Relaxed structures from a DFT study of SiCl3I adsorbed on Si-terminated TaSi2(10-12)

They can include metastable forms and reference structures, such as a clean host or a free molecule. Learned potentials proposed many of the starting structures, and made any amorphous part.

A slab (Cl3ISi61Ta27), relaxed in rev-vdW-DF2 with the first 45 atoms held:
92
Lattice="14.3049 0 0 -4.6427 10.6756 0 0 0 27.5" pbc="T T F"
Si 10.787 1.638 6
Si 6.519 2.264 6.038
Si -0.298 5.197 6
Si 9.74 5.822 6.038
Si 2.923 8.755 6
Si -1.344 9.381 6.038
Si 13.721 0.529 6.488
Si 2.636 4.087 6.488
Si 5.857 7.646 6.488
Ta 8.317 0.564 6.88
Si 4.068 1.101 6.86
Ta 11.538 4.123 6.88
Si 7.289 4.66 6.86
Ta 0.454 7.681 6.88
Si 10.509 8.218 6.86
Ta 0.257 3.004 7.31
Ta 3.478 6.563 7.31
Ta 6.698 10.121 7.31
Ta 1.67 0.107 7.74
Ta 4.891 3.665 7.74
Ta 8.112 7.224 7.74
Si 9.069 3.049 7.759
Si -2.015 6.607 7.759
Si 1.205 10.166 7.759
Si 12.182 1.921 8.132
Si 1.098 5.48 8.132
Si 4.319 9.038 8.132
Si 6.761 2.045 8.581
Si 2.493 2.671 8.62
Si 9.981 5.604 8.581
Si 5.714 6.229 8.62
Si -1.103 9.162 8.581
Si 8.935 9.788 8.62
Si 9.695 0.936 9.069
Si -1.389 4.494 9.069
Si 1.831 8.053 9.069
Si 0.042 1.508 9.442
Si 3.263 5.067 9.442
Si 6.483 8.625 9.442
Ta 4.291 0.971 9.461
Ta 7.512 4.53 9.461
Ta 10.733 8.088 9.461
Ta 10.536 3.411 9.891
Ta -0.548 6.97 9.891
Ta 2.672 10.528 9.891
Ta 11.947 0.518 10.302
Si 5.048 3.445 10.308
Ta 0.865 4.075 10.302
Si 8.268 7.01 10.307
Ta 4.086 7.635 10.303
Si -2.821 10.559 10.305
Si 8.181 2.323 10.727
Si 11.4 5.886 10.692
Si 0.315 9.44 10.694
Si 12.779 3.081 11.167
Si 1.696 6.64 11.174
Si 4.909 10.21 11.173
Si 2.704 2.466 11.25
Si 5.925 6.025 11.252
Si 9.147 9.582 11.257
Si 5.67 1.367 11.719
Si 8.881 4.939 11.682
Si -2.217 8.481 11.716
Ta 0.292 1.414 12.025
Ta 3.513 4.971 12.023
Ta 6.735 8.527 12.016
Si 10.408 1.928 12.231
Si -0.679 5.479 12.205
Si 2.554 9.036 12.215
Ta 3.317 0.239 12.368
Ta 6.546 3.808 12.381
Ta 9.767 7.356 12.383
Ta 11.136 4.478 12.835
Ta 0.047 8.015 12.835
Si 12.224 0.27 12.937
Ta 7.93 0.918 12.929
Si 1.137 3.818 12.945
Si 4.359 7.356 12.95
Si 4.157 2.675 13.23
Si 7.38 6.231 13.234
Si -3.714 9.786 13.242
Si 4.941 9.724 13.548
Si 12.78 2.666 13.57
Si 8.863 3.396 13.59
Si 1.664 6.184 13.576
Si -2.222 6.869 13.617
Si 0.937 10.38 13.556
I 7.394 1.001 15.934
Cl 11.066 0.923 16.561
Si 9.366 1.761 17.338
Cl 9.553 3.795 17.336
Cl 9.086 1.101 19.255

A slab (Cl3ISi61Ta27), relaxed in rev-vdW-DF2 with the first 45 atoms held:
92
Lattice="14.3049 0 0 -4.6427 10.6756 0 0 0 27.5" pbc="T T F"
Si 10.787 1.638 6
Si 6.519 2.264 6.038
Si -0.298 5.197 6
Si 9.74 5.822 6.038
Si 2.923 8.755 6
Si -1.344 9.381 6.038
Si 13.721 0.529 6.488
Si 2.636 4.087 6.488
Si 5.857 7.646 6.488
Ta 8.317 0.564 6.88
Si 4.068 1.101 6.86
Ta 11.538 4.123 6.88
Si 7.289 4.66 6.86
Ta 0.454 7.681 6.88
Si 10.509 8.218 6.86
Ta 0.257 3.004 7.31
Ta 3.478 6.563 7.31
Ta 6.698 10.121 7.31
Ta 1.67 0.107 7.74
Ta 4.891 3.665 7.74
Ta 8.112 7.224 7.74
Si 9.069 3.049 7.759
Si -2.015 6.607 7.759
Si 1.205 10.166 7.759
Si 12.182 1.921 8.132
Si 1.098 5.48 8.132
Si 4.319 9.038 8.132
Si 6.761 2.045 8.581
Si 2.493 2.671 8.62
Si 9.981 5.604 8.581
Si 5.714 6.229 8.62
Si -1.103 9.162 8.581
Si 8.935 9.788 8.62
Si 9.695 0.936 9.069
Si -1.389 4.494 9.069
Si 1.831 8.053 9.069
Si 0.042 1.508 9.442
Si 3.263 5.067 9.442
Si 6.483 8.625 9.442
Ta 4.291 0.971 9.461
Ta 7.512 4.53 9.461
Ta 10.733 8.088 9.461
Ta 10.536 3.411 9.891
Ta -0.548 6.97 9.891
Ta 2.672 10.528 9.891
Ta 11.949 0.517 10.303
Si 5.045 3.443 10.308
Ta 0.864 4.077 10.308
Si 8.268 7.001 10.31
Ta 4.086 7.632 10.303
Si -2.817 10.572 10.306
Si 8.179 2.327 10.694
Si 11.401 5.877 10.73
Si 0.317 9.445 10.692
Si 12.774 3.095 11.17
Si 1.693 6.641 11.173
Si 9.149 9.581 11.248
Si 4.917 10.198 11.173
Si 2.707 2.467 11.257
Si 5.928 6.023 11.254
Si 5.648 1.365 11.715
Si 8.893 4.922 11.718
Si -2.199 8.503 11.671
Ta 0.296 1.41 12.016
Ta 3.513 4.972 12.024
Ta 6.735 8.527 12.022
Si 10.413 1.914 12.207
Si -0.682 5.491 12.243
Si 2.543 9.041 12.205
Ta 3.326 0.241 12.382
Ta 6.547 3.794 12.375
Ta 9.764 7.366 12.392
Ta 7.912 0.904 12.832
Ta 0.057 8.043 12.838
Si 12.222 0.23 12.947
Si 1.134 3.827 12.949
Ta 11.154 4.466 12.927
Si 4.359 7.369 12.945
Si 4.149 2.67 13.243
Si 7.386 6.227 13.235
Si -3.71 9.795 13.234
Si 12.791 2.585 13.535
Si 8.829 3.281 13.569
Si 1.683 6.21 13.577
Si -2.22 6.988 13.582
Si 4.874 9.733 13.572
Si 1.002 10.431 13.618
I 11.226 5.05 15.988
Cl 10.381 1.452 16.468
Cl -0.742 2.32 16.948
Si 11.617 2.896 17.208
Cl 11.259 3.199 19.196

A slab (Cl3ISi61Ta27), relaxed in rev-vdW-DF2 with the first 45 atoms held:
92
Lattice="14.3049 0 0 -4.6427 10.6756 0 0 0 27.5" pbc="T T F"
Si 10.787 1.638 6
Si 6.519 2.264 6.038
Si -0.298 5.197 6
Si 9.74 5.822 6.038
Si 2.923 8.755 6
Si -1.344 9.381 6.038
Si 13.721 0.529 6.488
Si 2.636 4.087 6.488
Si 5.857 7.646 6.488
Ta 8.317 0.564 6.88
Si 4.068 1.101 6.86
Ta 11.538 4.123 6.88
Si 7.289 4.66 6.86
Ta 0.454 7.681 6.88
Si 10.509 8.218 6.86
Ta 0.257 3.004 7.31
Ta 3.478 6.563 7.31
Ta 6.698 10.121 7.31
Ta 1.67 0.107 7.74
Ta 4.891 3.665 7.74
Ta 8.112 7.224 7.74
Si 9.069 3.049 7.759
Si -2.015 6.607 7.759
Si 1.205 10.166 7.759
Si 12.182 1.921 8.132
Si 1.098 5.48 8.132
Si 4.319 9.038 8.132
Si 6.761 2.045 8.581
Si 2.493 2.671 8.62
Si 9.981 5.604 8.581
Si 5.714 6.229 8.62
Si -1.103 9.162 8.581
Si 8.935 9.788 8.62
Si 9.695 0.936 9.069
Si -1.389 4.494 9.069
Si 1.831 8.053 9.069
Si 0.042 1.508 9.442
Si 3.263 5.067 9.442
Si 6.483 8.625 9.442
Ta 4.291 0.971 9.461
Ta 7.512 4.53 9.461
Ta 10.733 8.088 9.461
Ta 10.536 3.411 9.891
Ta -0.548 6.97 9.891
Ta 2.672 10.528 9.891
Ta 11.948 0.514 10.299
Si 5.046 3.442 10.313
Ta 0.865 4.074 10.299
Si 8.267 7 10.313
Ta 4.085 7.632 10.302
Si -2.816 10.557 10.312
Si 8.179 2.326 10.698
Si 11.399 5.884 10.698
Si 0.315 9.443 10.698
Si 12.776 3.082 11.174
Si 1.693 6.642 11.176
Si 4.914 10.201 11.175
Si 2.701 2.46 11.259
Si 5.922 6.018 11.261
Si 9.14 9.574 11.252
Si 5.648 1.36 11.714
Si 8.871 4.918 11.715
Si -2.215 8.477 11.715
Ta 0.287 1.41 12.018
Ta 3.507 4.968 12.024
Ta 6.73 8.528 12.023
Si 10.404 1.926 12.21
Si -0.683 5.486 12.21
Si 2.539 9.043 12.211
Ta 3.324 0.231 12.386
Ta 6.545 3.789 12.388
Ta 9.766 7.348 12.388
Ta 7.913 0.915 12.841
Ta 11.136 4.472 12.842
Ta 0.05 8.031 12.841
Si 12.215 0.267 12.938
Si 1.12 3.821 12.938
Si 4.346 7.38 12.944
Si 4.155 2.667 13.241
Si 7.379 6.227 13.241
Si -3.719 9.79 13.232
Si 12.774 2.645 13.579
Si 8.868 3.314 13.621
Si 1.672 6.195 13.579
Si -2.219 6.875 13.625
Si 4.897 9.759 13.577
Si 1.002 10.431 13.62
Cl 1.571 2.77 16.47
Cl -1.869 10.344 16.577
I 13.418 0.045 16.677
Si 1.312 0.909 17.28
Cl 1.472 1.048 19.31

A slab (Cl3ISi61Ta27), relaxed in rev-vdW-DF2 with the first 45 atoms held:
92
Lattice="14.3049 0 0 -4.6427 10.6756 0 0 0 27.5" pbc="T T F"
Si 10.787 1.638 6
Si 6.519 2.264 6.038
Si -0.298 5.197 6
Si 9.74 5.822 6.038
Si 2.923 8.755 6
Si -1.344 9.381 6.038
Si 13.721 0.529 6.488
Si 2.636 4.087 6.488
Si 5.857 7.646 6.488
Ta 8.317 0.564 6.88
Si 4.068 1.101 6.86
Ta 11.538 4.123 6.88
Si 7.289 4.66 6.86
Ta 0.454 7.681 6.88
Si 10.509 8.218 6.86
Ta 0.257 3.004 7.31
Ta 3.478 6.563 7.31
Ta 6.698 10.121 7.31
Ta 1.67 0.107 7.74
Ta 4.891 3.665 7.74
Ta 8.112 7.224 7.74
Si 9.069 3.049 7.759
Si -2.015 6.607 7.759
Si 1.205 10.166 7.759
Si 12.182 1.921 8.132
Si 1.098 5.48 8.132
Si 4.319 9.038 8.132
Si 6.761 2.045 8.581
Si 2.493 2.671 8.62
Si 9.981 5.604 8.581
Si 5.714 6.229 8.62
Si -1.103 9.162 8.581
Si 8.935 9.788 8.62
Si 9.695 0.936 9.069
Si -1.389 4.494 9.069
Si 1.831 8.053 9.069
Si 0.042 1.508 9.442
Si 3.263 5.067 9.442
Si 6.483 8.625 9.442
Ta 4.291 0.971 9.461
Ta 7.512 4.53 9.461
Ta 10.733 8.088 9.461
Ta 10.536 3.411 9.891
Ta -0.548 6.97 9.891
Ta 2.672 10.528 9.891
Ta 11.95 0.515 10.302
Si 5.046 3.442 10.312
Ta 0.865 4.072 10.302
Si 8.267 7 10.312
Ta 4.086 7.632 10.3
Si -2.816 10.559 10.312
Si 8.179 2.325 10.696
Si 11.4 5.885 10.698
Si 0.315 9.443 10.697
Si 12.777 3.085 11.175
Si 1.693 6.642 11.171
Si 4.914 10.198 11.167
Si 2.702 2.46 11.261
Si 5.92 6.018 11.262
Si 9.142 9.576 11.259
Si 5.648 1.361 11.714
Si 8.872 4.916 11.711
Si -2.215 8.477 11.715
Ta 0.287 1.41 12.023
Ta 3.508 4.97 12.021
Ta 6.728 8.527 12.023
Si 10.403 1.928 12.21
Si -0.681 5.485 12.21
Si 2.539 9.042 12.214
Ta 3.323 0.231 12.388
Ta 6.546 3.788 12.385
Ta 9.766 7.347 12.387
Ta 7.914 0.918 12.837
Ta 11.134 4.474 12.841
Ta 0.05 8.031 12.838
Si 12.209 0.265 12.944
Si 1.125 3.823 12.944
Si 4.342 7.388 12.94
Si 4.158 2.671 13.242
Si 7.386 6.224 13.236
Si -3.71 9.785 13.24
Si 12.761 2.643 13.578
Si 8.864 3.317 13.623
Si 1.682 6.204 13.572
Si -2.216 6.873 13.622
Si 4.917 9.782 13.57
Si 1.002 10.434 13.622
Cl 5.001 5.504 16.359
Cl 6.572 8.424 16.565
I 2.903 8.484 16.773
Si 4.988 7.333 17.272
Cl 5.208 7.079 19.284

A slab (Cl3ISi61Ta27), relaxed in rev-vdW-DF2 with the first 45 atoms held:
92
Lattice="14.3049 0 0 -4.6427 10.6756 0 0 0 27.5" pbc="T T F"
Si 10.787 1.638 6
Si 6.519 2.264 6.038
Si -0.298 5.197 6
Si 9.74 5.822 6.038
Si 2.923 8.755 6
Si -1.344 9.381 6.038
Si 13.721 0.529 6.488
Si 2.636 4.087 6.488
Si 5.857 7.646 6.488
Ta 8.317 0.564 6.88
Si 4.068 1.101 6.86
Ta 11.538 4.123 6.88
Si 7.289 4.66 6.86
Ta 0.454 7.681 6.88
Si 10.509 8.218 6.86
Ta 0.257 3.004 7.31
Ta 3.478 6.563 7.31
Ta 6.698 10.121 7.31
Ta 1.67 0.107 7.74
Ta 4.891 3.665 7.74
Ta 8.112 7.224 7.74
Si 9.069 3.049 7.759
Si -2.015 6.607 7.759
Si 1.205 10.166 7.759
Si 12.182 1.921 8.132
Si 1.098 5.48 8.132
Si 4.319 9.038 8.132
Si 6.761 2.045 8.581
Si 2.493 2.671 8.62
Si 9.981 5.604 8.581
Si 5.714 6.229 8.62
Si -1.103 9.162 8.581
Si 8.935 9.788 8.62
Si 9.695 0.936 9.069
Si -1.389 4.494 9.069
Si 1.831 8.053 9.069
Si 0.042 1.508 9.442
Si 3.263 5.067 9.442
Si 6.483 8.625 9.442
Ta 4.291 0.971 9.461
Ta 7.512 4.53 9.461
Ta 10.733 8.088 9.461
Ta 10.536 3.411 9.891
Ta -0.548 6.97 9.891
Ta 2.672 10.528 9.891
Ta 11.949 0.515 10.3
Si 5.046 3.441 10.313
Ta 0.865 4.073 10.302
Si 8.27 6.999 10.313
Ta 4.084 7.632 10.301
Si -2.818 10.559 10.313
Si 8.178 2.326 10.698
Si 11.399 5.885 10.698
Si 0.316 9.443 10.698
Si 12.777 3.083 11.176
Si 5.917 6.012 11.243
Si 1.693 6.643 11.174
Si 4.913 10.2 11.173
Si 2.701 2.459 11.261
Si 9.143 9.576 11.26
Si 5.649 1.36 11.714
Si 8.867 4.919 11.721
Si -2.216 8.478 11.714
Ta 0.286 1.409 12.024
Ta 3.508 4.969 12.023
Ta 6.727 8.526 12.018
Si 10.401 1.927 12.209
Si -0.679 5.482 12.208
Si 2.54 9.042 12.209
Ta 3.324 0.23 12.388
Ta 6.545 3.789 12.389
Ta 9.764 7.348 12.39
Ta 7.914 0.914 12.84
Ta 11.135 4.471 12.84
Ta 0.05 8.031 12.839
Si 12.203 0.259 12.94
Si 1.126 3.821 12.944
Si 4.352 7.383 12.941
Si 4.157 2.668 13.241
Si 7.341 6.232 13.229
Si -3.708 9.787 13.241
Si 12.752 2.63 13.578
Si 8.868 3.312 13.625
Si 1.679 6.202 13.576
Si -2.212 6.867 13.615
Si 4.907 9.764 13.576
Si 1.005 10.431 13.62
Cl 8.16 10.194 16.509
I 9.289 6.693 16.572
Cl 5.803 7.852 16.598
Si 7.666 8.363 17.281
Cl 7.604 8.504 19.315
